Relaxed structures from a DFT study of interstitial H in amorphous In-Zn oxide (In:Zn = 1:2)

They can include metastable forms and reference structures, such as a clean host or a free molecule. Learned potentials proposed many of the starting structures, and made any amorphous part.

A periodic cell (HIn24O84Zn48, charge -1), relaxed in HSE06:
157
Lattice="12.459 0 0 0 12.459 0 0 0 12.459" pbc="T T T"
O 5.827 1.421 0.016
Zn 3.508 6.636 0.017
Zn 1.669 4.01 0.12
In 12.29 6.807 0.1
In 5.372 3.555 0.228
O 8.085 12.067 0.162
Zn 11.98 1.917 0.341
Zn 1.67 10.832 0.288
Zn 8.285 2.154 0.381
O 10.188 2.996 0.611
Zn 2.909 1.589 0.721
O 8.289 6.846 0.843
Zn 4.812 9.385 0.789
In 9.269 4.918 0.941
Zn 8.226 8.978 0.895
O 7.355 3.844 0.952
Zn 11.541 9.467 1.051
In 9.945 12.202 1.082
O 5.272 11.229 1.21
O 11.267 5.517 1.297
O 0.029 11.103 1.282
O 1.303 2.509 1.381
O 2.922 9.823 1.448
Zn 6.71 0.124 1.529
In 6.185 6.714 1.517
O 9.678 10.098 1.541
O 0.256 8.035 1.842
O 6.445 8.747 1.813
O 3.887 6.963 1.943
O 11.424 0.945 1.991
O 8.664 1.295 2.18
Zn 2.212 8.189 2.27
O 3.665 0.97 2.417
O 4.951 3.711 2.405
In 10.337 2.617 2.74
In 3.735 11.391 2.695
Zn 6.933 4.037 2.9
Zn 3.715 5.185 2.896
O 9.101 4.457 3.039
Zn 12.16 5.259 2.956
O 1.739 4.991 3.064
In 0.082 11.977 3.132
O 6.866 6.026 3.328
In 1.437 2.855 3.4
Zn 9.254 10.083 3.433
O 6.41 0.42 3.492
Zn 11.64 8.209 3.638
Zn 8.772 6.469 3.677
Zn 6.282 9.164 3.669
O 11.918 3.496 3.782
O 9.979 11.847 3.846
In 4.88 2.028 3.866
O 9.599 8.198 4.031
O 2.047 11.432 3.998
O 12.027 10.077 4.14
O 4.742 10.344 4.179
In 8.375 0.677 4.275
O 2.116 8.181 4.251
O 0.531 1.097 4.457
O 12.11 6.529 4.476
Zn 1.785 6.225 4.597
O 7.62 10.212 4.574
O 2.966 2.507 4.715
O 6.745 3.217 4.774
O 4.002 5.63 4.769
Zn 3.866 8.644 4.838
O 9.7 2.221 4.878
Zn 8.665 3.862 4.978
Zn 5.856 6.079 5.018
Zn 1.329 9.893 5.01
Zn 2.432 0.611 5.146
O 5.684 8.001 5.163
Zn 10.961 11.166 5.382
In 6.041 11.602 5.407
O 9.041 5.701 5.48
O 4.765 0.795 5.644
In 11.656 2.052 5.772
Zn 8.586 8.961 5.77
In 10.99 5.986 6.148
O 7.774 0.147 6.226
O 1.789 5.749 6.53
Zn 3.692 5.05 6.571
O 9.985 10.013 6.641
O 11.43 0.043 6.686
Zn 6.28 3.942 6.651
O 11.454 4.016 6.653
O 3.394 8.822 6.776
O 0.899 9.739 6.901
O 2.574 12.386 7.013
O 7.654 8.129 7.237
In 5.46 8.427 7.247
O 5.395 10.642 7.214
O 0.745 2.197 7.311
Zn 0.951 4.151 7.253
In 7.808 6.02 7.332
In 1.627 7.745 7.288
O 11.891 7.393 7.43
Zn 3.279 10.646 7.444
In 4.162 1.43 7.52
O 4.533 3.529 7.492
Zn 0.714 0.134 7.563
Zn 11.579 9.352 7.568
Zn 7.714 1.485 7.669
O 4.6 6.465 7.672
O 7.949 3.462 7.958
Zn 10.02 3.665 8.03
In 9.675 11.596 7.987
O 9.75 5.625 8.055
O 9.379 1.026 8.528
H 4.111 6.356 8.517
O 6.029 1.01 8.62
Zn 6.273 11.527 8.698
O 1.712 4.215 9.115
Zn 11.012 6.677 9.083
Zn 7.927 8.896 9.079
O 11.179 10.579 9.17
O 8.058 10.844 9.168
O 1.674 7.709 9.319
O 5.845 8.582 9.299
O 3.253 1.715 9.373
O 0.753 0.368 9.545
In 0.602 2.452 9.492
O 10.97 2.996 9.547
O 3.102 10.648 9.46
O 9.703 8.078 9.561
In 3.783 3.704 9.805
O 7.331 6.173 9.777
Zn 1.715 9.424 9.983
Zn 2.629 0.026 10.105
In 7.766 4.123 10.066
O 3.738 5.782 10.094
Zn 1.626 5.944 10.129
Zn 9.895 1.472 10.324
Zn 4.653 9.76 10.305
In 5.478 6.837 10.448
Zn 6.315 1.546 10.507
O 5.79 3.52 10.503
Zn 10.964 9.257 10.519
O 12.031 6.003 10.564
Zn 12.051 11.731 10.614
O 5.704 11.372 10.652
O 8.178 2.223 10.889
Zn 11.173 4.261 11.041
O 9.346 5.067 11.246
In 8.84 7.134 11.217
Zn 7.594 10.917 11.174
O 0.54 10.114 11.268
O 0.301 3.118 11.475
O 7.786 8.972 11.467
O 10.899 0.419 11.659
O 4.379 8.332 11.675
O 3.399 3.225 12.029
O 10.81 8.246 12.111
Zn 4.744 12.255 12.107
O 2.778 12.378 12.074
O 1.734 5.948 12.241
O 5.38 5.767 12.363
